Relaxed point defects in YF3 (Pnma)

Each is one defect in a periodic cell, named by the atoms that it adds and removes. Nearby atoms may have rearranged, and its site needn't be the most stable one. Unless it was free, the lattice is the bulk crystal's, which may come from another functional.

Na in place of one Y atom (F72NaY23, charge +1, atomic moments summing to 0.9 μB), loosely relaxed in r2SCAN:
96
Lattice="6.3779 -6.8623 4.3746 -6.3779 -6.8623 -4.3746 6.3779 0 -8.7491" pbc="T T T"
F 2.147 -6.418 -11.526
Y 2.352 -8.595 -10.684
F 1.048 -7.256 -9.35
F 2.969 -5.155 -9.245
Y 5.523 -1.751 -9.05
Y 5.517 -8.582 -9.002
F 3.31 -8.563 -8.373
Y 0.817 -5.131 -8.44
F 5.277 -3.879 -8.261
F 5.304 -10.694 -8.202
F -1.049 -6.446 -8.185
F 5.284 -6.425 -8.238
F 8.284 -10.515 -7.351
F 2.133 -10.711 -7.101
F 2.135 -6.423 -7.109
F 8.496 -6.4 -7.066
F 2.16 -3.853 -7.123
F 8.506 -3.854 -7.107
F 6.508 -1.72 -6.983
Y 4.025 -11.995 -6.852
F 0.147 -8.567 -6.944
F 6.468 -8.51 -6.923
Y 4.027 -5.15 -6.815
Y 2.353 -8.574 -6.294
Y 8.706 -8.507 -6.295
Y 2.358 -1.704 -6.303
F -0.134 -5.148 -6.156
F 6.24 -5.137 -6.196
F 6.153 -12.019 -6.084
F 4.236 -9.858 -6.024
F -2.131 -7.292 -5.997
F 4.222 -7.291 -6.019
F 4.25 -2.987 -6.043
F 4.242 -0.418 -6.02
F 7.429 -9.888 -4.974
F 1.065 -9.862 -4.89
F 1.088 -7.308 -4.882
F 7.428 -7.291 -4.881
F 1.08 -3 -4.913
F 7.424 -2.981 -4.918
F 3.059 -5.147 -4.757
F 9.426 -5.146 -4.772
F 3.061 -12 -4.738
F -3.144 -5.149 -4.67
Y -0.815 -8.578 -4.624
Y 5.533 -8.571 -4.637
Y 5.533 -1.709 -4.641
Y 0.848 -12.013 -4.098
Y 0.869 -5.148 -4.106
Y 7.214 -5.137 -4.1
F -3.041 -8.586 -3.983
F 3.337 -8.59 -3.965
F 9.69 -8.57 -4.012
F 3.341 -1.711 -3.978
F -1.06 -10.722 -3.855
F 5.325 -6.414 -3.861
F 5.323 -10.705 -3.81
F -0.983 -6.463 -3.801
F 11.619 -6.492 -3.827
F 5.323 -3.854 -3.849
F -1.006 -3.847 -3.807
F 2.139 -13.295 -2.688
F 2.128 -10.72 -2.682
F 2.138 -6.427 -2.68
F 8.517 -6.417 -2.714
F 2.158 -3.861 -2.717
F 6.532 -8.585 -2.579
F 0.124 -1.726 -2.554
Y 4.028 -12.019 -2.46
F 0.166 -8.685 -2.471
Y -2.327 -5.169 -2.484
Y 4.047 -5.147 -2.448
F -0.167 -12.016 -1.888
Y 2.39 -8.561 -1.901
Y 2.37 -1.728 -1.908
F -0.142 -5.157 -1.791
F 6.253 -5.137 -1.805
F -2.136 -7.314 -1.678
F 4.286 -7.308 -1.697
F -2.264 -3.029 -1.7
F -2.145 -9.877 -1.645
F 4.239 -9.887 -1.613
F 4.265 -2.995 -1.648
F 1.049 -7.339 -0.478
F 7.456 -7.295 -0.519
F 1.046 -3.034 -0.545
F 1.05 -0.5 -0.526
F 1.245 -9.941 -0.389
F 3.05 -5.164 -0.381
Y 5.567 -8.571 -0.282
Na 0.773 -12.114 0.185
Y 0.822 -5.156 0.27
F 3.37 -8.504 0.39
F 5.325 -6.433 0.501
Y 4.018 -5.14 1.895
F 4.258 -7.287 2.706
